Relaxed structures: P63/mmc Ru(0001) on Pbcm PbO(100)

4 cells of Ru(0001) on 1 of PbO(100), with [1-100] along [001]; the film is strained by +1.9% and +1.1% in the plane and −0.6% along its normal. The learned potential PET-MAD placed the film on the substrate, for up to three pairs of terminations. DFT then relaxed up to 6 Å on each side of the interface, with the rest of the substrate held and the rest of the film rigid, and the same atoms of each slab alone.

The interface (O16Pb16Ru24), relaxed in r2SCAN+rVV10:
56
Lattice="4.724 0 0 0 5.5022 0 0 0 48" pbc="T T F"
Pb 3.555 2.788 7.226
Pb 1.193 5.42 7.224
O 1.194 3.232 7.789
O 3.555 4.978 7.788
O 1.192 0.485 9.379
O 3.557 2.225 9.382
Pb 3.558 0.038 9.944
Pb 1.196 2.67 9.947
Pb 3.543 2.809 13.155
Pb 1.181 5.444 13.155
O 1.181 3.254 13.725
O 3.543 4.999 13.725
O 1.181 0.503 15.317
O 3.543 2.248 15.317
Pb 3.543 0.058 15.887
Pb 1.181 2.693 15.887
Pb 3.543 2.809 19.07
Pb 1.181 5.444 19.07
O 1.181 3.254 19.64
O 3.543 4.999 19.64
O 1.181 0.503 21.232
O 3.543 2.248 21.232
Pb 3.543 0.058 21.802
Pb 1.181 2.693 21.802
Pb 3.529 2.788 24.991
Pb 1.167 5.427 24.99
O 1.157 3.239 25.567
O 3.519 4.976 25.567
O 1.154 0.508 27.127
O 3.516 2.206 27.128
Pb 3.532 0.039 27.722
Pb 1.17 2.674 27.723
Ru 1.16 0.679 30.343
Ru 3.522 2.037 30.343
Ru 1.16 3.419 30.336
Ru 3.522 4.8 30.336
Ru 4.316 0.693 32.354
Ru 1.954 2.023 32.354
Ru 4.291 3.407 32.368
Ru 1.928 4.811 32.368
Ru 1.162 0.668 34.487
Ru 3.524 2.048 34.487
Ru 1.166 3.414 34.473
Ru 3.528 4.804 34.473
Ru 4.302 0.67 36.602
Ru 1.94 2.046 36.602
Ru 4.302 3.421 36.602
Ru 1.94 4.797 36.602
Ru 1.155 0.671 38.739
Ru 3.517 2.046 38.739
Ru 1.155 3.422 38.739
Ru 3.517 4.798 38.739
Ru 4.301 0.671 40.776
Ru 1.939 2.047 40.776
Ru 4.301 3.422 40.776
Ru 1.939 4.798 40.776

The strained slab of P63/mmc Ru(0001) alone (Ru24), relaxed in r2SCAN+rVV10:
24
Lattice="4.724 0 0 0 5.5022 0 0 0 24" pbc="T T F"
Ru 1.153 0.671 6.797
Ru 3.516 2.046 6.797
Ru 1.153 3.422 6.797
Ru 3.516 4.797 6.797
Ru 4.297 0.67 8.816
Ru 1.935 2.046 8.816
Ru 4.297 3.422 8.816
Ru 1.935 4.797 8.816
Ru 1.16 0.67 10.929
Ru 3.522 2.046 10.929
Ru 1.16 3.422 10.929
Ru 3.522 4.797 10.929
Ru 4.301 0.671 13.049
Ru 1.939 2.046 13.049
Ru 4.301 3.422 13.049
Ru 1.939 4.797 13.049
Ru 1.154 0.671 15.186
Ru 3.516 2.047 15.186
Ru 1.154 3.422 15.186
Ru 3.516 4.798 15.186
Ru 4.3 0.672 17.223
Ru 1.938 2.047 17.223
Ru 4.3 3.423 17.223
Ru 1.938 4.798 17.223
